Relaxed structures from a DFT study of the fcc Cu(111) / 3 F atoms per nm² / fcc Cu(111) junction

They can include metastable forms and reference structures, such as a clean host or a free molecule. Learned potentials proposed many of the starting structures, and made any amorphous part.

The stack (Cu119F2), relaxed in r2SCAN under constraints:
121
Lattice="8.7591 0 0 -4.3796 7.5856 0 0 0 32" pbc="T T F"
Cu 2.92 0 6.5
Cu 7.299 0 6.5
Cu 0.73 1.264 6.5
Cu 5.109 1.264 6.5
Cu -1.46 2.529 6.5
Cu 2.92 2.529 6.5
Cu 0.73 3.793 6.5
Cu 5.109 3.793 6.5
Cu -1.46 5.057 6.5
Cu 2.92 5.057 6.5
Cu -3.65 6.321 6.5
Cu 0.73 6.321 6.5
Cu 1.46 0 8.565
Cu 5.839 0 8.565
Cu -0.73 1.264 8.565
Cu 3.65 1.264 8.565
Cu 1.46 2.529 8.565
Cu 5.839 2.529 8.565
Cu -0.73 3.793 8.565
Cu 3.65 3.793 8.565
Cu -2.92 5.057 8.565
Cu 1.46 5.057 8.565
Cu -0.73 6.321 8.565
Cu 3.65 6.321 8.565
Cu 0.027 0.001 10.608
Cu 4.383 0.001 10.624
Cu 2.201 1.272 10.622
Cu 6.588 1.267 10.61
Cu 0.011 2.529 10.628
Cu 4.382 2.544 10.613
Cu -2.181 3.794 10.63
Cu 2.198 3.793 10.63
Cu 0.002 5.043 10.613
Cu 4.391 5.058 10.628
Cu -2.179 6.315 10.622
Cu 2.208 6.32 10.61
Cu 7.356 0.001 12.64
Cu 5.14 1.349 12.605
Cu 0.761 6.239 12.605
Cu 2.88 0.001 12.665
Cu 0.751 1.27 12.694
Cu -1.447 2.536 12.703
Cu 2.934 2.525 12.708
Cu 0.743 3.783 12.709
Cu 5.122 3.805 12.709
Cu -1.446 5.063 12.708
Cu 2.932 5.052 12.703
Cu -3.629 6.318 12.694
F 5.005 0.002 14.198
Cu -0.641 1.353 14.729
Cu 3.738 6.237 14.728
Cu 1.467 0.002 14.802
Cu 1.467 2.533 14.803
Cu 5.843 2.589 14.805
Cu -0.727 3.795 14.802
Cu 3.653 3.795 14.802
Cu 1.463 5.001 14.805
Cu -2.913 5.057 14.803
Cu 3.578 1.346 14.855
Cu -0.802 6.244 14.855
F 6.796 0.003 15.551
Cu 2.177 1.272 16.909
Cu -0.014 2.523 16.9
Cu 4.356 2.547 16.908
Cu 2.171 3.777 16.906
Cu 6.551 3.815 16.906
Cu -0.023 5.044 16.909
Cu 4.366 5.069 16.9
Cu -2.202 6.319 16.909
Cu 0.062 0.003 16.962
Cu 4.322 0.003 16.976
Cu 6.513 1.38 17.045
Cu 2.133 6.212 17.045
Cu 1.461 0.004 19.011
Cu 5.816 0.004 19.017
Cu 3.632 1.282 19
Cu 8.021 1.263 19.009
Cu 1.439 2.526 18.989
Cu 5.804 2.555 19.025
Cu -0.758 3.783 18.989
Cu 3.622 3.81 18.989
Cu 1.424 5.038 19.025
Cu 5.818 5.067 18.989
Cu -0.748 6.311 19
Cu 3.641 6.33 19.009
Cu 2.895 0.004 21.063
Cu 7.268 0.004 21.071
Cu 0.701 1.268 21.069
Cu 5.077 1.27 21.072
Cu 2.888 2.537 21.06
Cu 7.267 2.531 21.069
Cu 0.696 3.789 21.063
Cu 5.075 3.805 21.063
Cu -1.491 5.058 21.06
Cu 2.888 5.063 21.069
Cu 0.697 6.324 21.073
Cu 5.08 6.327 21.069
Cu 4.338 0.005 23.123
Cu 8.717 0.005 23.123
Cu 2.148 1.269 23.123
Cu 6.527 1.269 23.123
Cu -0.042 2.534 23.123
Cu 4.338 2.534 23.123
Cu 2.148 3.798 23.123
Cu 6.527 3.798 23.123
Cu -0.042 5.062 23.123
Cu 4.338 5.062 23.123
Cu -2.232 6.326 23.123
Cu 2.148 6.326 23.123
Cu 1.418 0.005 25.187
Cu 5.797 0.005 25.187
Cu 3.608 1.269 25.187
Cu 7.987 1.269 25.187
Cu 1.418 2.534 25.187
Cu 5.797 2.534 25.187
Cu -0.772 3.798 25.187
Cu 3.608 3.798 25.187
Cu 1.418 5.062 25.187
Cu 5.797 5.062 25.187
Cu -0.772 6.326 25.187
Cu 3.608 6.326 25.187

The stack (Cu119F2), relaxed in r2SCAN under constraints:
121
Lattice="8.7591 0 0 -4.3796 7.5856 0 0 0 32" pbc="T T F"
Cu 2.92 0 6.5
Cu 7.299 0 6.5
Cu 0.73 1.264 6.5
Cu 5.109 1.264 6.5
Cu -1.46 2.529 6.5
Cu 2.92 2.529 6.5
Cu 0.73 3.793 6.5
Cu 5.109 3.793 6.5
Cu -1.46 5.057 6.5
Cu 2.92 5.057 6.5
Cu -3.65 6.321 6.5
Cu 0.73 6.321 6.5
Cu 1.46 0 8.565
Cu 5.839 0 8.565
Cu -0.73 1.264 8.565
Cu 3.65 1.264 8.565
Cu 1.46 2.529 8.565
Cu 5.839 2.529 8.565
Cu -0.73 3.793 8.565
Cu 3.65 3.793 8.565
Cu -2.92 5.057 8.565
Cu 1.46 5.057 8.565
Cu -0.73 6.321 8.565
Cu 3.65 6.321 8.565
Cu 0.006 0.002 10.612
Cu 4.393 0.001 10.625
Cu 2.195 1.262 10.623
Cu 6.572 1.271 10.617
Cu 0.003 2.527 10.624
Cu 4.385 2.532 10.626
Cu -2.187 3.802 10.626
Cu 2.192 3.786 10.619
Cu 0.009 5.058 10.627
Cu 4.385 5.053 10.617
Cu -2.178 6.323 10.616
Cu 2.192 6.319 10.616
Cu 2.952 0 12.679
Cu 7.299 0.017 12.656
Cu 0.742 1.261 12.689
Cu 5.125 1.273 12.697
Cu -1.457 2.545 12.677
Cu 2.932 2.524 12.69
Cu 0.739 3.789 12.691
Cu 5.12 3.795 12.711
Cu 2.917 5.031 12.66
Cu -1.44 5.063 12.697
Cu -3.615 6.319 12.656
Cu 0.746 6.321 12.711
Cu 3.644 6.284 14.563
Cu 1.507 0.002 14.72
Cu -0.733 1.296 14.719
Cu 3.681 1.266 14.748
Cu -0.725 3.809 14.749
Cu 5.846 0.004 14.772
Cu 1.47 2.526 14.761
Cu 5.86 2.527 14.789
Cu 3.659 3.782 14.784
Cu 1.465 5.049 14.784
Cu -2.9 5.054 14.773
Cu -0.722 6.328 14.789
F 3.954 6.849 16.442
Cu 2.347 1.272 16.776
Cu -0.052 2.653 16.783
Cu 4.402 0.003 16.882
Cu 6.541 1.289 16.887
Cu 4.404 2.523 16.884
Cu -2.18 3.801 16.882
Cu 2.195 3.777 16.89
Cu 4.431 4.933 16.925
Cu 0.003 5.061 16.885
Cu -2.133 6.298 16.888
Cu 2.069 6.288 16.927
F 0.542 0.901 17.606
Cu 3.651 1.254 18.983
Cu 5.831 2.526 18.987
Cu 1.498 2.576 19.046
Cu -0.721 3.778 18.983
Cu 3.656 3.776 18.99
Cu 1.46 5.044 18.993
Cu 5.848 5.038 18.988
Cu -0.709 6.304 18.987
Cu 1.456 7.574 18.991
Cu 7.933 1.276 19.115
Cu 3.636 6.276 19.065
Cu -2.845 7.495 19.119
Cu 0.728 1.256 21.08
Cu 5.106 1.252 21.067
Cu 2.924 2.508 21.073
Cu 7.283 2.536 21.089
Cu 0.715 3.783 21.074
Cu 5.101 3.778 21.067
Cu -1.465 5.046 21.066
Cu 2.905 5.028 21.088
Cu 0.725 6.306 21.068
Cu 5.102 6.295 21.094
Cu -1.44 7.573 21.09
Cu 2.907 7.564 21.092
Cu 2.174 1.251 23.134
Cu 6.554 1.251 23.134
Cu -0.015 2.516 23.134
Cu 4.364 2.516 23.134
Cu 2.174 3.78 23.134
Cu 6.554 3.78 23.134
Cu -0.015 5.044 23.134
Cu 4.364 5.044 23.134
Cu -2.205 6.308 23.134
Cu 2.174 6.308 23.134
Cu -0.015 7.573 23.134
Cu 4.364 7.573 23.134
Cu 3.634 1.251 25.199
Cu 8.014 1.251 25.199
Cu 1.445 2.516 25.199
Cu 5.824 2.516 25.199
Cu -0.745 3.78 25.199
Cu 3.634 3.78 25.199
Cu 1.445 5.044 25.199
Cu 5.824 5.044 25.199
Cu -0.745 6.308 25.199
Cu 3.634 6.308 25.199
Cu -2.935 7.573 25.199
Cu 1.445 7.573 25.199

The stack (Cu118F2), relaxed in r2SCAN under constraints:
120
Lattice="8.7591 0 0 -4.3796 7.5856 0 0 0 32" pbc="T T F"
Cu 2.92 0 6.5
Cu 7.299 0 6.5
Cu 0.73 1.264 6.5
Cu 5.109 1.264 6.5
Cu -1.46 2.529 6.5
Cu 2.92 2.529 6.5
Cu 0.73 3.793 6.5
Cu 5.109 3.793 6.5
Cu -1.46 5.057 6.5
Cu 2.92 5.057 6.5
Cu -3.65 6.321 6.5
Cu 0.73 6.321 6.5
Cu 1.46 0 8.565
Cu 5.839 0 8.565
Cu -0.73 1.264 8.565
Cu 3.65 1.264 8.565
Cu 1.46 2.529 8.565
Cu 5.839 2.529 8.565
Cu -0.73 3.793 8.565
Cu 3.65 3.793 8.565
Cu -2.92 5.057 8.565
Cu 1.46 5.057 8.565
Cu -0.73 6.321 8.565
Cu 3.65 6.321 8.565
Cu 0.011 0.001 10.634
Cu 4.392 0.001 10.614
Cu 2.198 1.263 10.632
Cu 6.574 1.265 10.624
Cu 0.014 2.52 10.632
Cu 4.4 2.534 10.607
Cu -2.177 3.79 10.621
Cu 2.201 3.798 10.621
Cu 0.007 5.059 10.611
Cu 4.389 5.061 10.612
Cu -2.18 6.319 10.625
Cu 2.197 6.327 10.616
Cu 7.315 0 12.684
Cu 0.768 1.266 12.704
Cu 5.113 1.27 12.682
Cu -1.433 2.527 12.686
Cu 2.957 2.534 12.65
Cu 0.739 3.794 12.666
Cu 5.133 3.801 12.674
Cu -1.447 5.065 12.69
Cu 2.933 5.064 12.677
Cu -3.631 6.317 12.685
Cu 0.738 6.323 12.674
Cu -1.437 7.579 12.675
Cu 3.65 1.239 14.745
Cu -0.775 3.817 14.748
Cu 3.741 3.813 14.732
Cu 1.437 5.12 14.733
F 1.179 0.671 14.836
Cu 7.956 1.283 14.758
Cu 5.841 2.518 14.756
Cu -2.92 5.096 14.755
Cu -0.745 6.331 14.756
Cu 3.638 6.306 14.76
Cu 1.449 7.582 14.753
F 1.758 3.046 15.128
Cu 7.294 0.003 16.842
Cu 5.104 1.265 16.833
Cu -1.46 2.529 16.838
Cu 5.113 3.804 16.84
Cu -1.467 5.065 16.832
Cu 0.729 6.322 16.839
Cu 5.114 6.304 16.85
Cu 0.734 1.242 16.863
Cu 2.967 2.514 16.904
Cu 0.691 3.814 16.897
Cu 2.934 5.093 16.866
Cu -1.438 7.569 16.853
Cu 1.468 0 18.902
Cu 5.842 0.004 18.914
Cu -0.725 1.269 18.898
Cu 3.655 1.26 18.922
Cu 1.462 2.526 18.905
Cu 5.838 2.532 18.91
Cu -0.737 3.794 18.917
Cu 3.653 3.803 18.923
Cu -2.914 5.059 18.92
Cu 1.466 5.063 18.917
Cu -0.724 6.317 18.923
Cu 3.657 6.335 18.926
Cu 0.014 0.007 20.978
Cu 4.391 0.004 20.98
Cu 2.199 1.268 20.98
Cu 6.587 1.268 20.974
Cu 0.011 2.532 20.976
Cu 4.39 2.531 20.981
Cu -2.179 3.796 20.98
Cu 2.197 3.793 20.98
Cu 0.011 5.059 20.982
Cu 4.39 5.061 20.98
Cu -2.181 6.328 20.98
Cu 2.201 6.325 20.981
Cu 2.937 0.004 23.037
Cu 7.316 0.004 23.037
Cu 0.747 1.268 23.037
Cu 5.126 1.268 23.037
Cu -1.443 2.532 23.037
Cu 2.937 2.532 23.037
Cu 0.747 3.797 23.037
Cu 5.126 3.797 23.037
Cu -1.443 5.061 23.037
Cu 2.937 5.061 23.037
Cu -3.633 6.325 23.037
Cu 0.747 6.325 23.037
Cu 1.477 0.004 25.101
Cu 5.856 0.004 25.101
Cu -0.713 1.268 25.101
Cu 3.667 1.268 25.101
Cu 1.477 2.532 25.101
Cu 5.856 2.532 25.101
Cu -0.713 3.797 25.101
Cu 3.667 3.797 25.101
Cu -2.903 5.061 25.101
Cu 1.477 5.061 25.101
Cu -0.713 6.325 25.101
Cu 3.667 6.325 25.101

The stack (Cu119F2), relaxed in r2SCAN under constraints:
121
Lattice="8.7591 0 0 -4.3796 7.5856 0 0 0 32" pbc="T T F"
Cu 2.92 0 6.5
Cu 7.299 0 6.5
Cu 0.73 1.264 6.5
Cu 5.109 1.264 6.5
Cu -1.46 2.529 6.5
Cu 2.92 2.529 6.5
Cu 0.73 3.793 6.5
Cu 5.109 3.793 6.5
Cu -1.46 5.057 6.5
Cu 2.92 5.057 6.5
Cu -3.65 6.321 6.5
Cu 0.73 6.321 6.5
Cu 1.46 0 8.565
Cu 5.839 0 8.565
Cu -0.73 1.264 8.565
Cu 3.65 1.264 8.565
Cu 1.46 2.529 8.565
Cu 5.839 2.529 8.565
Cu -0.73 3.793 8.565
Cu 3.65 3.793 8.565
Cu -2.92 5.057 8.565
Cu 1.46 5.057 8.565
Cu -0.73 6.321 8.565
Cu 3.65 6.321 8.565
Cu 0.008 0.005 10.627
Cu 4.386 0 10.623
Cu 2.19 1.276 10.61
Cu 6.578 1.263 10.621
Cu 0.007 2.527 10.639
Cu 4.385 2.529 10.621
Cu 2.2 3.797 10.627
Cu 6.567 3.777 10.612
Cu 0.021 5.054 10.605
Cu 4.385 5.057 10.638
Cu -2.192 6.331 10.607
Cu 2.212 6.322 10.61
Cu -1.46 5.033 12.552
Cu 2.919 0.024 12.657
Cu 7.331 0 12.673
Cu 0.751 1.259 12.712
Cu 5.119 1.261 12.685
Cu -1.451 2.52 12.709
Cu 2.922 2.545 12.672
Cu 0.743 3.79 12.702
Cu 5.116 3.787 12.711
Cu 2.923 5.063 12.71
Cu -3.644 6.322 12.701
Cu 0.77 6.322 12.653
F -1.14 5.621 14.477
Cu 3.588 1.383 14.686
Cu 1.601 7.584 14.684
Cu 1.422 0.016 14.809
Cu -0.717 1.254 14.802
Cu 1.46 2.527 14.804
Cu 5.834 2.509 14.807
Cu -0.69 3.663 14.835
Cu 3.642 3.794 14.803
Cu 1.501 5.028 14.806
Cu 5.712 5.021 14.844
Cu 3.656 6.316 14.803
F -0.168 7.29 15.652
Cu 0.684 1.242 16.914
Cu 2.902 2.495 16.907
Cu 7.282 2.505 16.912
Cu 0.716 3.742 16.917
Cu 5.086 3.772 16.915
Cu 2.914 5.011 16.912
Cu 5.065 6.292 16.919
Cu 2.888 7.56 16.906
Cu 5.132 1.32 16.994
Cu -1.5 5 16.993
Cu 0.79 6.177 17.071
Cu -1.62 7.573 17.068
Cu 3.628 1.239 19.026
Cu 7.99 1.233 18.996
Cu 1.438 2.479 18.999
Cu 5.822 2.516 19.024
Cu -0.744 3.756 19.007
Cu 3.626 3.751 18.997
Cu 1.447 4.993 19.042
Cu 5.797 5.034 19.007
Cu -0.76 6.287 19.033
Cu 3.6 6.288 18.996
Cu -2.984 7.551 19.038
Cu 1.432 7.564 19.024
Cu 2.164 1.229 21.083
Cu 6.545 1.235 21.081
Cu -0.024 2.493 21.069
Cu 4.357 2.498 21.081
Cu 2.169 3.75 21.075
Cu 6.547 3.767 21.072
Cu -0.025 5.021 21.085
Cu 4.351 5.024 21.068
Cu -2.218 6.287 21.085
Cu 2.163 6.287 21.082
Cu -0.025 7.553 21.086
Cu 4.346 7.552 21.075
Cu 0.708 1.231 23.135
Cu 5.088 1.231 23.135
Cu 2.898 2.495 23.135
Cu 7.278 2.495 23.135
Cu 0.708 3.759 23.135
Cu 5.088 3.759 23.135
Cu -1.481 5.024 23.135
Cu 2.898 5.024 23.135
Cu 0.708 6.288 23.135
Cu 5.088 6.288 23.135
Cu -1.481 7.552 23.135
Cu 2.898 7.552 23.135
Cu 3.628 1.231 25.199
Cu 8.008 1.231 25.199
Cu 1.438 2.495 25.199
Cu 5.818 2.495 25.199
Cu -0.751 3.759 25.199
Cu 3.628 3.759 25.199
Cu 1.438 5.024 25.199
Cu 5.818 5.024 25.199
Cu -0.751 6.288 25.199
Cu 3.628 6.288 25.199
Cu -2.941 7.552 25.199
Cu 1.438 7.552 25.199

The stack (Cu117F2), relaxed in r2SCAN under constraints:
119
Lattice="8.7591 0 0 -4.3796 7.5856 0 0 0 32" pbc="T T F"
Cu 2.92 0 6.5
Cu 7.299 0 6.5
Cu 0.73 1.264 6.5
Cu 5.109 1.264 6.5
Cu -1.46 2.529 6.5
Cu 2.92 2.529 6.5
Cu 0.73 3.793 6.5
Cu 5.109 3.793 6.5
Cu -1.46 5.057 6.5
Cu 2.92 5.057 6.5
Cu -3.65 6.321 6.5
Cu 0.73 6.321 6.5
Cu 1.46 0 8.565
Cu 5.839 0 8.565
Cu -0.73 1.264 8.565
Cu 3.65 1.264 8.565
Cu 1.46 2.529 8.565
Cu 5.839 2.529 8.565
Cu -0.73 3.793 8.565
Cu 3.65 3.793 8.565
Cu -2.92 5.057 8.565
Cu 1.46 5.057 8.565
Cu -0.73 6.321 8.565
Cu 3.65 6.321 8.565
Cu 4.383 0.002 10.617
Cu 2.187 1.264 10.615
Cu 6.574 1.268 10.635
Cu -0.001 2.529 10.627
Cu 4.387 2.529 10.613
Cu -2.185 3.79 10.635
Cu 2.187 3.793 10.615
Cu -0.001 5.059 10.622
Cu 4.383 5.055 10.617
Cu -2.189 6.316 10.627
Cu 2.191 6.327 10.627
Cu 4.378 7.584 10.622
Cu 2.926 -0.001 12.667
Cu 7.301 0.004 12.707
Cu 0.732 1.257 12.686
Cu 5.112 1.268 12.692
Cu -1.45 2.529 12.72
Cu 2.939 2.529 12.656
Cu 0.732 3.801 12.686
Cu 5.112 3.79 12.692
Cu -1.458 5.054 12.707
Cu 2.926 5.059 12.667
Cu 0.724 6.332 12.687
Cu 5.103 6.311 12.687
Cu 3.628 1.259 14.742
Cu 1.492 2.529 14.677
Cu 3.628 3.8 14.742
Cu 1.465 5.093 14.715
Cu -2.914 7.551 14.715
Cu 5.819 0.006 14.771
Cu -0.719 1.257 14.759
Cu 5.834 2.529 14.77
Cu -0.719 3.801 14.759
Cu 5.819 5.053 14.771
Cu -0.745 6.319 14.767
Cu 3.635 6.325 14.767
F -0.085 1.169 16.781
Cu 2.122 1.261 16.772
Cu 4.291 2.53 16.812
Cu 2.123 3.798 16.772
F -0.085 3.889 16.781
Cu 4.291 5.085 16.816
Cu -2.278 6.323 16.815
Cu 2.102 6.322 16.815
Cu -0.088 7.56 16.816
Cu 6.462 1.26 16.854
Cu 6.463 3.799 16.854
Cu 0.538 1.26 18.85
Cu 0.538 3.8 18.849
Cu 2.76 0.007 18.855
Cu 4.953 1.259 18.881
Cu 2.745 2.53 18.856
Cu 7.097 2.53 18.942
Cu 4.953 3.8 18.881
Cu -1.642 5.09 18.906
Cu 2.76 5.052 18.855
Cu 0.564 6.316 18.856
Cu 4.944 6.329 18.856
Cu 2.737 7.555 18.906
Cu 1.293 0.007 20.914
Cu 3.483 1.269 20.929
Cu 7.864 1.258 20.93
Cu 1.284 2.53 20.902
Cu -0.895 3.802 20.93
Cu 3.483 3.79 20.929
Cu 1.293 5.052 20.915
Cu 5.669 5.061 20.949
Cu -0.89 6.332 20.932
Cu 3.49 6.313 20.933
Cu 1.289 7.584 20.95
Cu 5.657 2.53 20.957
Cu 4.222 0.001 22.988
Cu 8.601 0.001 22.988
Cu 2.032 1.266 22.988
Cu 6.412 1.266 22.988
Cu -0.158 2.53 22.988
Cu 4.222 2.53 22.988
Cu 2.032 3.794 22.988
Cu 6.412 3.794 22.988
Cu -0.158 5.058 22.988
Cu 4.222 5.058 22.988
Cu -2.348 6.323 22.988
Cu 2.032 6.323 22.988
Cu 2.762 0.001 25.053
Cu 7.142 0.001 25.053
Cu 0.572 1.266 25.053
Cu 4.952 1.266 25.053
Cu 2.762 2.53 25.053
Cu 7.142 2.53 25.053
Cu 0.572 3.794 25.053
Cu 4.952 3.794 25.053
Cu -1.618 5.058 25.053
Cu 2.762 5.058 25.053
Cu 0.572 6.323 25.053
Cu 4.952 6.323 25.053

The stack (Cu116F2), relaxed in r2SCAN under constraints:
118
Lattice="8.7591 0 0 -4.3796 7.5856 0 0 0 32" pbc="T T F"
Cu 2.92 0 6.5
Cu 7.299 0 6.5
Cu 0.73 1.264 6.5
Cu 5.109 1.264 6.5
Cu -1.46 2.529 6.5
Cu 2.92 2.529 6.5
Cu 0.73 3.793 6.5
Cu 5.109 3.793 6.5
Cu -1.46 5.057 6.5
Cu 2.92 5.057 6.5
Cu -3.65 6.321 6.5
Cu 0.73 6.321 6.5
Cu 1.46 0 8.565
Cu 5.839 0 8.565
Cu -0.73 1.264 8.565
Cu 3.65 1.264 8.565
Cu 1.46 2.529 8.565
Cu 5.839 2.529 8.565
Cu -0.73 3.793 8.565
Cu 3.65 3.793 8.565
Cu -2.92 5.057 8.565
Cu 1.46 5.057 8.565
Cu -0.73 6.321 8.565
Cu 3.65 6.321 8.565
Cu 0.018 0.003 10.616
Cu 4.383 0 10.601
Cu 2.198 1.273 10.615
Cu 6.578 1.268 10.622
Cu 0.005 2.531 10.636
Cu 4.383 2.54 10.615
Cu -2.18 3.793 10.636
Cu 2.189 3.8 10.624
Cu 0.009 5.061 10.623
Cu 4.392 5.061 10.616
Cu -2.173 6.32 10.624
Cu 2.198 6.319 10.601
Cu 5.099 1.28 12.64
Cu 2.954 7.577 12.641
Cu 2.939 0.019 12.672
Cu 0.742 1.276 12.696
Cu 7.303 2.516 12.684
Cu 2.934 2.555 12.676
Cu 0.732 3.8 12.703
Cu 5.129 3.797 12.701
Cu -1.44 5.052 12.705
Cu 2.941 5.075 12.672
Cu -3.621 6.338 12.677
Cu 0.755 6.348 12.661
Cu 5.864 0.042 14.677
Cu 1.474 0.061 14.727
Cu 3.687 1.318 14.716
F 6.969 1.949 14.744
Cu 1.499 2.568 14.737
Cu 3.698 3.833 14.728
Cu -2.9 5.107 14.738
Cu 1.473 5.096 14.733
Cu -0.701 6.35 14.733
Cu 3.68 6.377 14.715
Cu -0.716 3.805 14.769
Cu 6.634 1.391 16.722
F -1.052 3.247 16.747
Cu 0.059 0.089 16.753
Cu 4.445 0.1 16.758
Cu 2.219 1.363 16.763
Cu 4.418 2.628 16.754
Cu 2.231 3.878 16.775
Cu 4.443 5.135 16.764
Cu 0.053 5.154 16.814
Cu -2.142 6.405 16.776
Cu 2.239 6.432 16.758
Cu 2.976 0.121 18.819
Cu 7.357 0.145 18.786
Cu 0.788 1.4 18.79
Cu 5.186 1.396 18.788
Cu 2.983 2.642 18.815
Cu -1.386 2.68 18.807
Cu 5.175 3.921 18.795
Cu -1.416 5.206 18.85
Cu 2.978 5.178 18.819
Cu -3.601 6.444 18.814
Cu 0.783 6.434 18.83
Cu 0.819 3.916 18.851
Cu 1.525 0.135 20.875
Cu 5.909 0.135 20.868
Cu -0.661 1.404 20.855
Cu 3.729 1.396 20.867
Cu 1.534 2.656 20.876
Cu 5.913 2.666 20.856
Cu -0.66 3.929 20.869
Cu 3.72 3.924 20.876
Cu -2.859 5.193 20.875
Cu 1.535 5.197 20.89
Cu -0.66 6.463 20.89
Cu 3.711 6.462 20.867
Cu 0.078 0.14 22.927
Cu 4.458 0.14 22.927
Cu 2.268 1.404 22.927
Cu 6.648 1.404 22.927
Cu 0.078 2.668 22.927
Cu 4.458 2.668 22.927
Cu -2.111 3.932 22.927
Cu 2.268 3.932 22.927
Cu 0.078 5.197 22.927
Cu 4.458 5.197 22.927
Cu -2.111 6.461 22.927
Cu 2.268 6.461 22.927
Cu 2.998 0.14 24.991
Cu 7.378 0.14 24.991
Cu 0.808 1.404 24.991
Cu 5.188 1.404 24.991
Cu -1.381 2.668 24.991
Cu 2.998 2.668 24.991
Cu 0.808 3.932 24.991
Cu 5.188 3.932 24.991
Cu -1.381 5.197 24.991
Cu 2.998 5.197 24.991
Cu -3.571 6.461 24.991
Cu 0.808 6.461 24.991

The stack (Cu120F2), relaxed in r2SCAN under constraints:
122
Lattice="8.7591 0 0 -4.3796 7.5856 0 0 0 32" pbc="T T F"
Cu 2.92 0 6.5
Cu 7.299 0 6.5
Cu 0.73 1.264 6.5
Cu 5.109 1.264 6.5
Cu -1.46 2.529 6.5
Cu 2.92 2.529 6.5
Cu 0.73 3.793 6.5
Cu 5.109 3.793 6.5
Cu -1.46 5.057 6.5
Cu 2.92 5.057 6.5
Cu -3.65 6.321 6.5
Cu 0.73 6.321 6.5
Cu 1.46 0 8.565
Cu 5.839 0 8.565
Cu -0.73 1.264 8.565
Cu 3.65 1.264 8.565
Cu 1.46 2.529 8.565
Cu 5.839 2.529 8.565
Cu -0.73 3.793 8.565
Cu 3.65 3.793 8.565
Cu -2.92 5.057 8.565
Cu 1.46 5.057 8.565
Cu -0.73 6.321 8.565
Cu 3.65 6.321 8.565
Cu 4.381 0.003 10.638
Cu 6.563 1.237 10.612
Cu 2.196 1.281 10.626
Cu 0.007 2.524 10.601
Cu -2.185 3.793 10.602
Cu 2.214 3.793 10.608
Cu 0.007 5.062 10.601
Cu -2.196 6.349 10.612
Cu 2.196 6.305 10.625
Cu -4.378 7.583 10.638
Cu 4.407 2.529 10.654
Cu 4.407 5.057 10.654
Cu 7.279 2.467 12.604
Cu 0.757 3.793 12.634
Cu -1.481 5.12 12.603
Cu 2.903 0.057 12.692
Cu 0.727 1.27 12.697
Cu 2.984 2.546 12.688
Cu 2.985 5.04 12.687
Cu 0.726 6.317 12.697
Cu 2.903 7.529 12.691
Cu 5.123 1.243 12.758
Cu 5.172 3.793 12.768
Cu -3.636 6.344 12.758
Cu -0.922 3.795 14.438
Cu 1.63 5.062 14.649
Cu 7.93 1.137 14.667
Cu 1.63 2.526 14.652
Cu -0.829 6.449 14.669
Cu 1.43 0.034 14.886
Cu 3.67 1.269 14.869
Cu 5.814 2.503 14.885
Cu 3.702 3.794 14.865
Cu 5.814 5.085 14.885
Cu 3.67 6.318 14.869
Cu 1.43 7.554 14.886
F -0.003 2.628 15.934
F 0.003 4.958 15.938
Cu 7.33 0.034 16.986
Cu 5.09 1.27 17.003
Cu 2.947 2.504 16.986
Cu 5.058 3.795 17.007
Cu 2.946 5.085 16.987
Cu 5.09 6.319 17.003
Cu -1.429 7.555 16.986
Cu 0.83 1.139 17.203
Cu 7.13 2.527 17.224
Cu -1.629 5.063 17.221
Cu 0.83 6.451 17.203
Cu 0.923 3.792 17.433
Cu 3.637 1.244 19.114
Cu 3.588 3.794 19.104
Cu 3.637 6.345 19.114
Cu 5.858 0.058 19.18
Cu -0.725 1.271 19.175
Cu 5.775 2.547 19.185
Cu -0.755 3.795 19.238
Cu 5.776 5.041 19.184
Cu -0.726 6.318 19.175
Cu -2.902 7.53 19.18
Cu 1.482 2.468 19.269
Cu 1.482 5.12 19.268
Cu 4.379 0.005 21.234
Cu 6.564 1.282 21.247
Cu 4.353 2.53 21.218
Cu 4.353 5.058 21.218
Cu -2.195 6.306 21.246
Cu 4.379 7.584 21.234
Cu 2.197 1.238 21.26
Cu -0.006 2.526 21.271
Cu 2.186 3.795 21.27
Cu 6.546 3.794 21.264
Cu -0.006 5.063 21.271
Cu 2.197 6.35 21.26
Cu 2.92 0.002 23.308
Cu 7.3 0.002 23.308
Cu 0.731 1.266 23.308
Cu 5.11 1.266 23.308
Cu -1.459 2.53 23.308
Cu 2.92 2.53 23.308
Cu 0.731 3.795 23.308
Cu 5.11 3.795 23.308
Cu -1.459 5.059 23.308
Cu 2.92 5.059 23.308
Cu -3.649 6.323 23.308
Cu 0.731 6.323 23.308
Cu 1.461 0.002 25.372
Cu 5.84 0.002 25.372
Cu -0.729 1.266 25.372
Cu 3.65 1.266 25.372
Cu 1.461 2.53 25.372
Cu 5.84 2.53 25.372
Cu -0.729 3.795 25.372
Cu 3.65 3.795 25.372
Cu -2.919 5.059 25.372
Cu 1.461 5.059 25.372
Cu -0.729 6.323 25.372
Cu 3.65 6.323 25.372
